Relaxed point defects in TaNCl2 (C2/m)

Each is one defect in a periodic cell, named by the atoms that it adds and removes. Nearby atoms may have rearranged, and its site needn't be the most stable one. Unless it was free, the lattice is the bulk crystal's, which may come from another functional.

One Cl vacancy (Cl23N12Ta12, charge +1), loosely relaxed in r2SCAN+rVV10:
47
Lattice="-2.6426 5.9685 -7.2752 -2.6426 -5.9685 -7.2752 -11.4112 0 0.3122" pbc="T T T"
N -9.085 -0.004 -14.266
Ta -14.614 -0.002 -13.691
Cl -8.353 -1.913 -11.66
Cl -8.348 1.895 -11.65
Cl -14.297 -0.005 -11.45
Cl -5.233 -2.008 -10.004
Cl -5.232 2.005 -10.004
Cl -10.929 0 -9.874
Cl -7.907 -3.889 -8.659
Cl -7.902 3.884 -8.66
Cl -7.878 -0.005 -8.649
Cl -13.597 -2.03 -8.49
Cl -13.597 2.025 -8.491
Ta -4.55 -2.004 -7.825
Ta -4.55 2.001 -7.824
Ta -10.223 -3.936 -7.688
Ta -10.264 -0.003 -7.695
Ta -10.225 3.929 -7.691
N -4.689 -4.051 -7.508
N -4.653 -0.003 -7.504
N -4.682 4.043 -7.508
N -10.365 -1.986 -7.325
N -10.366 1.98 -7.326
N -6.272 -2.01 -6.879
N -6.273 2.002 -6.882
N -11.975 -3.988 -6.754
N -12.023 -0.003 -6.787
N -11.975 3.983 -6.754
Ta -6.411 -0.004 -6.576
Ta -6.428 -3.993 -6.539
Ta -6.422 3.985 -6.54
Ta -12.123 -1.99 -6.409
Ta -12.124 1.985 -6.408
Cl -3.078 -2.042 -5.75
Cl -3.079 2.036 -5.75
Cl -8.771 -3.932 -5.562
Cl -8.783 -0.002 -5.61
Cl -8.766 3.928 -5.563
Cl -5.795 -0.005 -4.382
Cl -11.47 -1.96 -4.22
Cl -11.472 1.952 -4.221
Cl -2.793 0.002 -2.935
Cl -8.297 -1.96 -2.576
Cl -8.294 1.963 -2.572
Cl -11.106 -0.004 -0.907
Ta -2.177 -0.004 -0.796
N -7.638 -0.003 -0.002

One Cl vacancy (Cl23N12Ta12, charge -1), loosely relaxed in r2SCAN+rVV10:
47
Lattice="-2.6426 5.9685 -7.2752 -2.6426 -5.9685 -7.2752 -11.4112 0 0.3122" pbc="T T T"
N -9.16 -0.003 -14.29
Ta -14.635 -0.004 -13.746
Cl -8.335 -1.894 -11.65
Cl -8.335 1.882 -11.657
Cl -14.401 -0.004 -11.48
Cl -5.244 -2.017 -9.979
Cl -5.241 2.019 -9.972
Cl -10.923 0.001 -9.851
Cl -7.921 -3.911 -8.696
Cl -7.9 0 -8.665
Cl -7.924 3.905 -8.691
Cl -13.595 -2.024 -8.47
Cl -13.593 2.017 -8.472
Ta -4.62 -2.008 -7.762
Ta -4.616 2.005 -7.759
Ta -10.208 -3.934 -7.665
Ta -10.239 -0.004 -7.66
Ta -10.208 3.927 -7.664
N -4.591 -4.068 -7.509
N -4.536 -0.001 -7.516
N -4.589 4.065 -7.504
N -10.348 -1.986 -7.311
N -10.35 1.979 -7.308
N -6.414 -2.013 -6.883
N -6.41 2.008 -6.88
N -11.987 -3.987 -6.769
N -12.028 -0.004 -6.786
N -11.988 3.978 -6.767
Ta -6.364 -3.996 -6.568
Ta -6.333 -0.004 -6.601
Ta -6.363 3.992 -6.565
Ta -12.129 -1.988 -6.432
Ta -12.133 1.98 -6.431
Cl -3.066 -2.056 -5.724
Cl -3.068 2.047 -5.718
Cl -8.778 -3.953 -5.57
Cl -8.785 -0.005 -5.611
Cl -8.778 3.948 -5.57
Cl -5.762 -0.009 -4.377
Cl -11.475 -1.971 -4.226
Cl -11.475 1.958 -4.225
Cl -2.755 0 -2.96
Cl -8.291 -1.973 -2.564
Cl -8.293 1.969 -2.567
Cl -11.07 -0.003 -0.964
Ta -2.19 -0.003 -0.772
N -7.636 -0.003 -0.009

One N vacancy (Cl24N11Ta12, charge +3), loosely relaxed in r2SCAN+rVV10:
47
Lattice="-2.6426 5.9685 -7.2752 -2.6426 -5.9685 -7.2752 -11.4112 0 0.3122" pbc="T T T"
Ta -14.712 -0.001 -13.601
Cl -5.689 -0.007 -13.152
Cl -8.414 -1.72 -11.727
Cl -8.417 1.705 -11.73
Cl -14.048 -0.005 -11.45
Cl -5.273 -2.1 -9.967
Cl -5.273 2.105 -9.969
Cl -10.947 0.002 -9.847
Cl -7.858 -4.166 -8.573
Cl -7.871 0 -8.567
Cl -7.852 4.19 -8.563
Cl -13.653 -2.07 -8.497
Cl -13.655 2.069 -8.496
Ta -4.492 -1.925 -7.858
Ta -4.495 1.947 -7.858
Ta -10.299 -3.984 -7.682
Ta -10.306 -0.002 -7.685
Ta -10.297 3.98 -7.681
N -4.745 0.005 -7.63
N -4.988 -4.288 -7.547
N -4.98 4.26 -7.544
N -10.37 -1.988 -7.287
N -10.369 1.985 -7.286
N -12.028 -3.99 -6.752
N -12.058 -0.002 -6.762
N -12.027 3.986 -6.754
N -6.179 -1.974 -6.748
N -6.186 1.973 -6.744
Ta -6.544 -3.795 -6.537
Ta -6.499 -0.001 -6.463
Ta -6.546 3.792 -6.529
Ta -12.107 -1.994 -6.372
Ta -12.107 1.99 -6.372
Cl -3.143 -2.133 -5.788
Cl -3.141 2.123 -5.787
Cl -8.804 -4.047 -5.565
Cl -8.806 4.037 -5.56
Cl -8.752 -0.003 -5.538
Cl -5.71 -0.004 -4.353
Cl -11.462 -2.009 -4.204
Cl -11.465 1.997 -4.203
Cl -2.492 -0.011 -2.908
Cl -8.241 -2.045 -2.597
Cl -8.247 2.044 -2.598
Cl -10.82 0.001 -1.402
Ta -1.581 -0.009 -0.842
N -7.731 -0.002 -0.053

One N vacancy (Cl24N11Ta12, charge -3), relaxed in r2SCAN+rVV10:
47
Lattice="-2.6426 5.9685 -7.2752 -2.6426 -5.9685 -7.2752 -11.4112 0 0.3122" pbc="T T T"
Ta -14.759 0 -13.73
Cl -5.712 -0.007 -13.048
Cl -8.427 -1.743 -11.701
Cl -8.427 1.73 -11.701
Cl -14.105 -0.007 -11.516
Cl -5.284 -2.039 -9.976
Cl -5.287 2.036 -9.977
Cl -10.933 0.002 -9.799
Cl -7.863 0 -8.653
Cl -7.856 -4.138 -8.622
Cl -7.857 4.131 -8.624
Cl -13.638 -1.982 -8.516
Cl -13.641 1.98 -8.516
Ta -4.593 -2.028 -7.773
Ta -4.594 2.024 -7.774
Ta -10.367 -3.98 -7.665
Ta -10.368 3.979 -7.669
Ta -10.335 -0.002 -7.562
N -4.639 -4.037 -7.457
N -4.545 -0.002 -7.473
N -4.641 4.033 -7.459
N -10.243 -2.012 -7.314
N -10.248 2.013 -7.31
N -12.163 -3.988 -6.811
N -12.162 3.984 -6.818
N -6.322 -2.041 -6.726
N -12.167 0 -6.734
Ta -6.342 -0.002 -6.719
N -6.321 2.036 -6.723
Ta -6.445 -3.949 -6.616
Ta -6.447 3.943 -6.617
Ta -12.076 -1.99 -6.45
Ta -12.078 1.987 -6.447
Cl -3.066 -2.058 -5.722
Cl -3.067 2.055 -5.722
Cl -8.772 -4.098 -5.597
Cl -8.783 0 -5.575
Cl -8.772 4.097 -5.6
Cl -5.718 -0.004 -4.449
Cl -11.438 -2.036 -4.232
Cl -11.439 2.03 -4.231
Cl -2.634 0 -2.784
Cl -8.26 -2.026 -2.629
Cl -8.259 2.03 -2.624
Cl -10.971 0.001 -1.294
Ta -1.944 -0.003 -0.608
N -7.67 -0.002 -0.063

One N vacancy (Cl24N11Ta12, charge +1), loosely relaxed in r2SCAN+rVV10:
47
Lattice="-2.6426 5.9685 -7.2752 -2.6426 -5.9685 -7.2752 -11.4112 0 0.3122" pbc="T T T"
Ta -14.769 -0.002 -13.681
Cl -5.745 -0.007 -13.098
Cl -8.401 -1.735 -11.738
Cl -8.401 1.73 -11.734
Cl -14.116 -0.009 -11.504
Cl -5.258 -2.002 -9.979
Cl -5.259 1.997 -9.98
Cl -10.885 -0.002 -9.794
Cl -7.868 -4.185 -8.617
Cl -7.857 -0.001 -8.59
Cl -7.867 4.189 -8.618
Cl -13.619 -1.934 -8.468
Cl -13.619 1.928 -8.471
Ta -4.546 -2.061 -7.814
Ta -4.546 2.061 -7.815
Ta -10.299 -3.981 -7.68
Ta -10.3 3.977 -7.682
N -4.795 -4.046 -7.625
Ta -10.233 -0.002 -7.604
N -4.749 -0.003 -7.552
N -4.796 4.042 -7.632
N -10.355 -2.004 -7.269
N -10.356 2 -7.273
N -12.045 -3.983 -6.787
N -6.279 -2.038 -6.773
N -6.276 2.035 -6.773
N -12.046 3.978 -6.792
N -12.004 -0.003 -6.722
Ta -6.487 -3.94 -6.592
Ta -6.369 -0.001 -6.55
Ta -6.487 3.939 -6.595
Ta -12.118 -1.99 -6.389
Ta -12.119 1.986 -6.393
Cl -3.116 -2.091 -5.754
Cl -3.117 2.086 -5.756
Cl -8.784 -4.08 -5.595
Cl -8.784 4.071 -5.598
Cl -8.782 0 -5.542
Cl -5.673 -0.006 -4.377
Cl -11.491 -2.033 -4.2
Cl -11.491 2.024 -4.204
Cl -2.592 0.004 -2.799
Cl -8.248 -2.051 -2.603
Cl -8.249 2.056 -2.6
Cl -10.919 0.002 -1.28
Ta -1.814 0 -0.677
N -7.751 -0.002 -0.056

One N vacancy (Cl24N11Ta12, charge -1), loosely relaxed in r2SCAN+rVV10:
47
Lattice="-2.6426 5.9685 -7.2752 -2.6426 -5.9685 -7.2752 -11.4112 0 0.3122" pbc="T T T"
Ta -14.822 -0.002 -13.723
Cl -5.711 -0.005 -13.054
Cl -8.431 -1.74 -11.703
Cl -8.429 1.739 -11.699
Cl -14.132 -0.009 -11.534
Cl -5.275 -2.033 -10
Cl -5.278 2.031 -9.997
Cl -10.908 -0.003 -9.805
Cl -7.864 0.003 -8.666
Cl -7.866 -4.156 -8.626
Cl -7.867 4.151 -8.63
Cl -13.613 -1.973 -8.478
Cl -13.615 1.965 -8.479
Ta -4.612 -2.029 -7.804
Ta -4.613 2.028 -7.802
Ta -10.298 -3.984 -7.672
Ta -10.303 3.979 -7.676
Ta -10.249 -0.003 -7.604
N -4.644 -4.028 -7.467
N -4.554 -0.003 -7.482
N -4.642 4.027 -7.476
N -10.352 -2.004 -7.283
N -10.355 2.001 -7.287
N -12.047 -3.98 -6.795
N -12.051 3.975 -6.801
N -6.331 -2.038 -6.747
N -12.017 -0.003 -6.749
Ta -6.327 0 -6.691
N -6.328 2.035 -6.735
Ta -6.436 -3.947 -6.605
Ta -6.439 3.945 -6.611
Ta -12.148 -1.994 -6.414
Ta -12.15 1.988 -6.417
Cl -3.06 -2.045 -5.731
Cl -3.062 2.045 -5.731
Cl -8.791 -4.097 -5.607
Cl -8.79 -0.001 -5.595
Cl -8.792 4.088 -5.613
Cl -5.711 -0.008 -4.441
Cl -11.469 -2.019 -4.225
Cl -11.47 2.012 -4.229
Cl -2.636 0.003 -2.792
Cl -8.25 -2.038 -2.607
Cl -8.244 2.042 -2.604
Cl -10.956 0.003 -1.255
Ta -1.98 -0.002 -0.617
N -7.758 -0.002 -0.066

One N vacancy (Cl24N11Ta12, charge +2, atomic moments summing to 0.5 μB), loosely relaxed in r2SCAN+rVV10:
47
Lattice="-2.6426 5.9685 -7.2752 -2.6426 -5.9685 -7.2752 -11.4112 0 0.3122" pbc="T T T"
Ta -14.737 -0.002 -13.636
Cl -5.741 -0.004 -13.118
Cl -8.391 -1.723 -11.754
Cl -8.394 1.713 -11.753
Cl -14.079 -0.006 -11.474
Cl -5.256 -1.992 -9.982
Cl -5.256 1.993 -9.983
Cl -10.899 0 -9.802
Cl -7.857 -4.199 -8.607
Cl -7.858 -0.002 -8.58
Cl -7.857 4.205 -8.606
Cl -13.636 -1.976 -8.476
Cl -13.636 1.971 -8.477
Ta -4.523 -2.03 -7.836
Ta -4.523 2.029 -7.836
Ta -10.305 -3.979 -7.678
Ta -10.305 3.974 -7.679
N -4.845 -4.079 -7.626
Ta -10.252 -0.002 -7.621
N -4.75 -0.002 -7.558
N -4.845 4.076 -7.627
N -10.366 -2.001 -7.271
N -10.366 1.997 -7.273
N -12.047 -3.989 -6.776
N -6.263 -2.02 -6.763
N -6.263 2.018 -6.764
N -12.047 3.984 -6.778
N -12.022 -0.002 -6.724
Ta -6.51 -3.872 -6.584
Ta -6.51 3.87 -6.585
Ta -6.401 -0.001 -6.519
Ta -12.118 -1.99 -6.375
Ta -12.119 1.986 -6.376
Cl -3.127 -2.105 -5.761
Cl -3.127 2.099 -5.762
Cl -8.789 -4.064 -5.588
Cl -8.789 4.057 -5.588
Cl -8.767 -0.001 -5.543
Cl -5.684 -0.005 -4.366
Cl -11.485 -2.032 -4.194
Cl -11.485 2.023 -4.195
Cl -2.581 0.001 -2.819
Cl -8.248 -2.05 -2.599
Cl -8.248 2.052 -2.598
Cl -10.916 0 -1.327
Ta -1.709 -0.001 -0.739
N -7.747 -0.002 -0.047

One Ta vacancy (Cl24N12Ta11, charge -5), loosely relaxed in r2SCAN+rVV10:
47
Lattice="-2.6426 5.9685 -7.2752 -2.6426 -5.9685 -7.2752 -11.4112 0 0.3122" pbc="T T T"
N -8.972 -0.003 -14.224
Ta -14.676 -0.003 -13.725
Cl -5.785 -0.003 -13.019
Cl -8.413 -1.97 -11.686
Cl -8.412 1.959 -11.686
Cl -14.101 -0.004 -11.498
Cl -11.01 0.004 -10.106
Cl -5.236 -1.972 -9.976
Cl -5.238 1.973 -9.977
Cl -7.857 -3.992 -8.691
Cl -7.858 3.989 -8.689
Cl -7.811 -0.004 -8.626
Cl -13.654 -1.999 -8.506
Cl -13.655 1.993 -8.508
Ta -4.527 -1.95 -7.766
Ta -4.53 1.945 -7.767
Ta -10.328 -3.88 -7.655
Ta -10.33 3.872 -7.654
N -4.665 -3.987 -7.479
N -4.666 3.982 -7.479
N -4.643 -0.002 -7.434
N -10.359 -2.026 -7.263
N -10.363 2.018 -7.269
N -6.317 -1.997 -6.916
N -6.318 1.992 -6.917
N -12.083 -3.986 -6.796
N -12.083 3.981 -6.794
Ta -6.437 -3.969 -6.604
N -12.371 -0.006 -6.614
Ta -6.598 -0.003 -6.621
Ta -6.437 3.966 -6.605
Ta -12.037 -1.851 -6.451
Ta -12.042 1.837 -6.456
Cl -3.15 -2.104 -5.707
Cl -3.149 2.097 -5.709
Cl -8.752 -4.011 -5.617
Cl -8.755 4 -5.617
Cl -8.614 -0.001 -5.442
Cl -5.606 -0.005 -4.452
Cl -11.447 -2.024 -4.192
Cl -11.449 2.008 -4.197
Cl -2.589 0 -2.747
Cl -8.28 -2.013 -2.614
Cl -8.281 2.016 -2.615
Cl -11 -0.003 -1.246
Ta -1.921 -0.002 -0.535
N -7.716 -0.001 -0.043

One Ta vacancy (Cl24N12Ta11, charge -4, atomic moments summing to 0.7 μB), loosely relaxed in r2SCAN+rVV10:
47
Lattice="-2.6426 5.9685 -7.2752 -2.6426 -5.9685 -7.2752 -11.4112 0 0.3122" pbc="T T T"
N -8.967 -0.003 -14.218
Ta -14.675 -0.003 -13.707
Cl -5.752 -0.003 -13.012
Cl -8.419 -1.97 -11.68
Cl -8.419 1.958 -11.679
Cl -14.041 -0.008 -11.486
Cl -5.234 -1.978 -9.98
Cl -5.235 1.979 -9.98
Cl -10.969 -0.004 -9.88
Cl -7.868 -3.992 -8.677
Cl -7.868 3.988 -8.677
Cl -7.79 -0.002 -8.648
Cl -13.652 -2.025 -8.509
Cl -13.652 2.02 -8.51
Ta -4.537 -1.945 -7.774
Ta -4.537 1.939 -7.774
Ta -10.33 -3.891 -7.674
Ta -10.33 3.884 -7.674
N -4.661 -3.988 -7.472
N -4.661 3.983 -7.472
N -4.643 -0.003 -7.444
N -10.41 -2.004 -7.328
N -10.41 1.998 -7.328
N -6.318 -1.997 -6.918
N -6.318 1.991 -6.918
N -12.073 -3.992 -6.793
N -12.073 3.985 -6.794
Ta -6.423 -3.972 -6.607
N -12.377 -0.004 -6.614
Ta -6.602 -0.003 -6.616
Ta -6.423 3.967 -6.607
Ta -12.061 -1.868 -6.452
Ta -12.062 1.86 -6.454
Cl -3.144 -2.088 -5.712
Cl -3.144 2.081 -5.712
Cl -8.778 -3.981 -5.616
Cl -8.778 3.975 -5.618
Cl -8.637 -0.002 -5.473
Cl -5.625 -0.005 -4.454
Cl -11.428 -2.031 -4.214
Cl -11.429 2.019 -4.214
Cl -2.578 0 -2.742
Cl -8.286 -1.995 -2.624
Cl -8.287 1.993 -2.623
Cl -10.987 -0.002 -1.234
Ta -1.912 -0.003 -0.538
N -7.719 -0.003 -0.058

One interstitial Cl atom (Cl25N12Ta12, charge +1), loosely relaxed in r2SCAN+rVV10:
49
Lattice="-2.6426 5.9685 -7.2752 -2.6426 -5.9685 -7.2752 -11.4112 0 0.3122" pbc="T T T"
N -9.079 -0.002 -14.094
Ta -14.512 -0.002 -13.755
Cl -6.591 0 -12.396
Cl -4.562 -0.005 -11.979
Cl -8.594 -2.26 -11.598
Cl -13.546 -0.005 -11.58
Cl -8.597 2.248 -11.597
Cl -5.29 -2.27 -9.975
Cl -10.854 0 -10.008
Cl -5.293 2.268 -9.976
Cl -7.879 -0.003 -8.761
Cl -7.888 -3.997 -8.7
Cl -7.889 3.995 -8.7
Cl -13.645 2.064 -8.551
Cl -13.644 -2.066 -8.549
Ta -10.23 -3.94 -7.819
Ta -4.589 -2.022 -7.817
Ta -10.263 -0.002 -7.812
Ta -4.59 2.017 -7.82
Ta -10.23 3.937 -7.818
N -4.696 -0.002 -7.555
N -10.372 -1.983 -7.46
N -10.373 1.98 -7.463
N -4.716 -4 -7.372
N -4.717 3.997 -7.373
N -6.363 -1.985 -6.967
N -6.363 1.981 -6.969
N -12.029 -0.002 -6.916
N -11.94 -3.994 -6.814
N -11.94 3.99 -6.814
Ta -6.454 -0.002 -6.631
Ta -6.509 -3.931 -6.524
Ta -12.117 -1.985 -6.516
Ta -12.118 1.982 -6.517
Ta -6.51 3.928 -6.523
Cl -3.063 -1.976 -5.788
Cl -3.063 1.973 -5.789
Cl -8.823 0 -5.703
Cl -8.848 -3.853 -5.647
Cl -8.846 3.847 -5.649
Cl -5.791 -0.002 -4.448
Cl -11.459 -1.926 -4.332
Cl -11.46 1.92 -4.334
Cl -8.356 -1.92 -2.674
Cl -2.657 0.001 -2.692
Cl -8.356 1.926 -2.674
Cl -11.072 -0.002 -0.877
Ta -2.091 -0.002 -0.505
N -7.576 -0.001 -0.162

One interstitial Cl atom (Cl25N12Ta12, charge -1), loosely relaxed in r2SCAN+rVV10:
49
Lattice="-2.6426 5.9685 -7.2752 -2.6426 -5.9685 -7.2752 -11.4112 0 0.3122" pbc="T T T"
N -8.947 -0.032 -14.256
Ta -14.769 -0.054 -13.717
Cl -5.698 -0.176 -13.084
Cl -8.419 -2.05 -11.784
Cl -8.234 1.189 -11.68
Cl -14.084 -0.056 -11.533
Cl -5.073 -2.037 -10.179
Cl -5.214 1.822 -10.057
Cl -10.89 -0.122 -9.823
Cl -7.949 3.908 -8.738
Cl -7.88 -4.067 -8.595
Cl -7.879 -0.038 -8.587
Cl -13.495 -2.048 -8.526
Cl -13.573 1.867 -8.516
Ta -4.519 -2.054 -7.956
Ta -4.586 1.895 -7.85
Ta -10.301 3.911 -7.689
Ta -10.216 -4.042 -7.65
Ta -10.214 -0.07 -7.639
N -4.706 3.914 -7.624
N -4.613 -4.022 -7.443
N -4.61 -0.088 -7.425
N -6.298 -2.055 -7.301
N -10.368 1.926 -7.335
N -10.302 -2.056 -7.244
N -6.303 1.893 -6.972
N -11.995 -4.037 -6.767
N -11.992 -0.075 -6.753
N -12.031 3.913 -6.764
Ta -6.438 3.915 -6.69
Ta -6.327 -3.954 -6.467
Ta -6.327 -0.156 -6.459
Ta -12.089 -2.057 -6.389
Ta -12.123 1.911 -6.433
Cl -3.042 -2.065 -5.772
Cl -3.055 2.043 -5.798
Cl -8.765 -4.174 -5.568
Cl -8.768 0.056 -5.56
Cl -8.785 3.918 -5.638
Cl -6.415 -2.053 -4.742
Cl -5.605 0.676 -4.394
Cl -11.461 -2.071 -4.192
Cl -11.44 1.916 -4.247
Cl -2.575 0.03 -2.791
Cl -8.248 1.997 -2.557
Cl -8.498 -2.068 -2.522
Cl -10.932 -0.015 -1.252
Ta -1.946 -0.038 -0.587
N -7.728 -0.069 -0.074

One interstitial N atom (Cl24N13Ta12, charge +1), loosely relaxed in r2SCAN+rVV10:
49
Lattice="-2.6426 5.9685 -7.2752 -2.6426 -5.9685 -7.2752 -11.4112 0 0.3122" pbc="T T T"
N -9.761 0.016 -13.796
Ta -14.583 0.013 -13.507
N -8.694 0.017 -13.138
Cl -5.575 0.02 -13.07
Cl -13.958 0.004 -11.349
Cl -5.221 -2.118 -10.024
Cl -10.865 0.009 -9.977
Cl -5.222 2.151 -10.031
Cl -7.865 0.012 -8.698
Cl -7.853 -3.921 -8.565
Cl -7.851 3.954 -8.571
Cl -13.598 -2.155 -8.538
Cl -13.598 2.183 -8.544
Ta -4.537 -1.981 -7.853
Ta -4.537 1.99 -7.864
Ta -10.285 0.012 -7.783
N -4.674 0.013 -7.716
Ta -10.19 -3.977 -7.642
Ta -10.188 4.004 -7.647
N -4.839 -4.183 -7.52
N -4.837 4.225 -7.523
N -10.379 -1.968 -7.395
N -10.38 1.997 -7.406
N -6.2 -1.969 -6.862
N -12.055 0.014 -6.897
N -6.196 1.999 -6.869
N -11.946 -3.997 -6.708
N -11.945 4.025 -6.715
Ta -6.44 0.016 -6.616
Ta -12.109 -1.98 -6.478
Ta -12.109 2.007 -6.485
Ta -6.451 -3.9 -6.392
Ta -6.445 3.932 -6.401
Cl -3.098 -1.999 -5.821
Cl -3.096 2.034 -5.832
Cl -8.757 0.017 -5.682
Cl -8.811 -3.696 -5.487
Cl -8.809 3.72 -5.495
Cl -5.739 0.016 -4.453
Cl -11.473 -1.869 -4.292
Cl -11.474 1.9 -4.299
Cl -5.757 -3.519 -4.238
Cl -5.753 3.545 -4.247
Cl -2.498 0.029 -2.817
Cl -8.237 -1.832 -2.535
Cl -8.245 1.871 -2.531
Cl -10.793 0.018 -1.344
Ta -1.525 0.018 -0.757
N -7.57 0.015 0.098

One interstitial N atom (Cl24N13Ta12, charge +3), loosely relaxed in r2SCAN+rVV10:
49
Lattice="-2.6426 5.9685 -7.2752 -2.6426 -5.9685 -7.2752 -11.4112 0 0.3122" pbc="T T T"
N -8.975 0.018 -14.126
Ta -14.889 -0.3 -13.623
Cl -5.761 -0.161 -12.939
Cl -8.44 -2.106 -11.694
N -14.622 2.001 -11.682
Cl -14.118 -0.662 -11.478
Cl -8.362 1.983 -11.507
Cl -5.403 1.991 -10.092
Cl -5.218 -2.122 -9.96
Cl -10.957 -0.216 -9.963
Cl -7.789 -3.98 -8.761
Cl -7.945 -0.201 -8.748
Cl -7.946 4.183 -8.748
Cl -13.689 1.99 -8.615
Cl -13.584 -2.245 -8.351
Ta -9.934 -3.979 -7.881
Ta -10.2 0.065 -7.863
Ta -4.683 1.99 -7.941
Ta -10.203 3.925 -7.865
Ta -4.595 -2.009 -7.78
N -10.425 1.993 -7.68
N -4.723 0.005 -7.532
N -4.723 3.976 -7.533
N -10.672 -5.695 -7.292
N -4.626 -3.978 -7.32
N -10.673 -2.266 -7.287
N -6.419 1.99 -7.026
N -6.333 -2.006 -6.851
N -11.983 0.068 -6.92
N -11.986 3.916 -6.92
Ta -6.444 0.005 -6.584
Ta -6.444 3.977 -6.583
Ta -12.284 1.992 -6.549
Ta -6.35 -3.978 -6.388
Ta -12.246 -1.686 -6.348
Cl -3.072 1.991 -5.845
Cl -3.118 -1.831 -5.664
Cl -8.876 0.018 -5.742
Cl -8.877 3.963 -5.742
Cl -8.756 -3.981 -5.631
N -12.33 -3.98 -5.472
Cl -5.795 0.112 -4.42
Cl -11.459 1.991 -4.45
Cl -11.477 -1.322 -4.202
Cl -8.314 -1.765 -2.69
Cl -2.575 0.136 -2.684
Cl -8.28 1.993 -2.63
Cl -10.941 0.262 -1.074
Ta -1.952 0.02 -0.505

One interstitial N atom (Cl24N13Ta12, charge -1), loosely relaxed in r2SCAN+rVV10:
49
Lattice="-2.6426 5.9685 -7.2752 -2.6426 -5.9685 -7.2752 -11.4112 0 0.3122" pbc="T T T"
N -9.001 0.04 -14.052
Ta -14.928 0.02 -13.811
Cl -5.794 0.064 -12.79
Cl -8.425 -1.965 -11.554
Cl -14.212 0.02 -11.591
Cl -8.42 2.051 -11.572
Cl -5.277 -1.975 -9.945
Cl -5.271 2.08 -9.931
Cl -10.961 0.034 -9.831
Cl -7.869 -3.986 -8.61
Cl -7.919 0.051 -8.602
Cl -7.86 4.056 -8.593
Cl -13.658 -1.931 -8.496
Cl -13.654 1.981 -8.476
Ta -4.632 -1.958 -7.751
Ta -10.272 -3.986 -7.694
Ta -4.625 2.04 -7.736
Ta -10.26 4.02 -7.674
Ta -10.284 0.02 -7.644
N -4.703 -3.929 -7.374
N -4.716 0.04 -7.406
N -4.697 4.009 -7.352
N -10.363 -1.964 -7.297
N -10.355 2.005 -7.275
N -12.053 -3.954 -6.878
N -6.379 -1.947 -6.863
N -12.045 3.993 -6.858
N -6.373 2.026 -6.846
N -12.035 0.02 -6.744
Ta -6.446 -3.978 -6.482
Ta -12.141 -1.991 -6.465
Ta -6.453 0.041 -6.488
Ta -6.44 4.065 -6.468
Ta -12.132 2.027 -6.444
Cl -3.101 -1.93 -5.719
Cl -3.097 2.006 -5.703
Cl -8.848 -3.972 -5.568
Cl -8.847 4.024 -5.55
Cl -8.831 0.009 -5.509
Cl -11.519 -2.159 -4.275
Cl -5.759 0.027 -4.307
Cl -11.511 2.162 -4.251
Cl -8.136 -2.162 -2.624
Cl -2.427 0.035 -2.627
Cl -8.167 2.178 -2.64
Cl -10.529 -0.046 -2.053
N -11.245 0.018 -0.507
Ta -1.811 0.041 -0.423
N -7.754 0.021 -0.114

One interstitial N atom (Cl24N13Ta12, charge -3), loosely relaxed in r2SCAN+rVV10:
49
Lattice="-2.6426 5.9685 -7.2752 -2.6426 -5.9685 -7.2752 -11.4112 0 0.3122" pbc="T T T"
N -9.049 0.024 -14.02
Ta -15.064 0.031 -13.815
Cl -5.798 -0.005 -12.657
Cl -8.417 -2.027 -11.587
Cl -14.165 0.028 -11.566
Cl -8.418 2.041 -11.563
Cl -5.285 2.064 -9.964
Cl -5.28 -2.036 -9.94
Cl -10.806 3.686 -9.852
Cl -10.796 -3.59 -9.834
Cl -10.979 0.027 -9.731
Cl -7.874 -3.989 -8.573
Cl -7.929 0.01 -8.635
Cl -7.879 4.047 -8.593
Cl -13.641 1.949 -8.453
Cl -13.639 -1.899 -8.431
Ta -4.627 2.035 -7.768
Ta -4.622 -1.989 -7.743
Ta -10.323 4.047 -7.659
Ta -10.317 -3.983 -7.644
Ta -10.296 0.032 -7.534
N -4.704 0.024 -7.475
N -4.673 -3.962 -7.366
N -4.681 4.009 -7.4
N -10.367 -1.95 -7.172
N -10.374 2.015 -7.193
N -6.358 -1.963 -6.872
N -6.363 2.01 -6.9
N -12.077 -3.94 -6.822
N -12.086 4.004 -6.845
N -12.029 0.031 -6.603
Ta -6.42 -4.044 -6.489
Ta -6.444 0.024 -6.541
Ta -6.423 4.087 -6.514
Ta -12.147 -1.993 -6.357
Ta -12.156 2.059 -6.376
Cl -3.146 -1.909 -5.684
Cl -3.15 1.971 -5.705
Cl -8.745 0.047 -5.562
Cl -8.847 4.053 -5.564
Cl -8.845 -4.001 -5.547
Cl -5.756 0.039 -4.344
Cl -11.612 -2.312 -4.187
Cl -11.618 2.383 -4.204
Cl -10.192 0.052 -2.971
Cl -2.45 0.046 -2.636
N -11.22 0.048 -0.49
Ta -1.616 0.029 -0.476
N -7.813 0.031 -0.156

One interstitial N atom (Cl24N13Ta12, charge +2, atomic moments summing to 0.8 μB), loosely relaxed in r2SCAN+rVV10:
49
Lattice="-2.6426 5.9685 -7.2752 -2.6426 -5.9685 -7.2752 -11.4112 0 0.3122" pbc="T T T"
N -8.979 0.02 -14.141
Ta -14.91 -0.241 -13.617
Cl -5.782 -0.105 -12.943
Cl -8.463 -2.089 -11.712
N -14.491 1.996 -11.583
Cl -14.149 -0.686 -11.483
Cl -8.367 1.983 -11.521
Cl -5.366 1.996 -10.079
Cl -5.232 -2.111 -9.975
Cl -10.978 -0.212 -9.934
Cl -7.769 -3.98 -8.781
Cl -7.947 -0.193 -8.729
Cl -7.949 4.175 -8.731
Cl -13.674 1.988 -8.609
Cl -13.602 -2.259 -8.371
Ta -9.937 -3.978 -7.908
Ta -4.648 1.99 -7.92
Ta -4.603 -2.01 -7.795
Ta -10.252 0.05 -7.804
Ta -10.255 3.94 -7.806
N -10.374 1.993 -7.705
N -4.722 -0.001 -7.536
N -4.722 3.981 -7.534
N -10.682 -5.669 -7.313
N -4.639 -3.978 -7.346
N -10.683 -2.29 -7.308
N -6.405 1.99 -7.026
N -6.338 -2.009 -6.867
N -12.024 0.034 -6.907
N -12.027 3.951 -6.907
Ta -6.46 0.005 -6.612
Ta -12.196 1.993 -6.568
Ta -6.462 3.975 -6.612
Ta -6.364 -3.978 -6.406
Ta -12.267 -1.743 -6.344
Cl -3.052 1.99 -5.865
Cl -3.14 -1.884 -5.67
Cl -8.878 -0.005 -5.714
Cl -8.88 3.986 -5.717
Cl -8.745 -3.984 -5.641
N -12.161 -3.978 -5.407
Cl -5.814 0.094 -4.437
Cl -11.443 1.993 -4.438
Cl -11.509 -1.298 -4.208
Cl -8.339 -1.773 -2.661
Cl -2.589 0.126 -2.698
Cl -8.279 1.992 -2.676
Cl -10.96 0.278 -1.095
Ta -1.96 0.02 -0.519
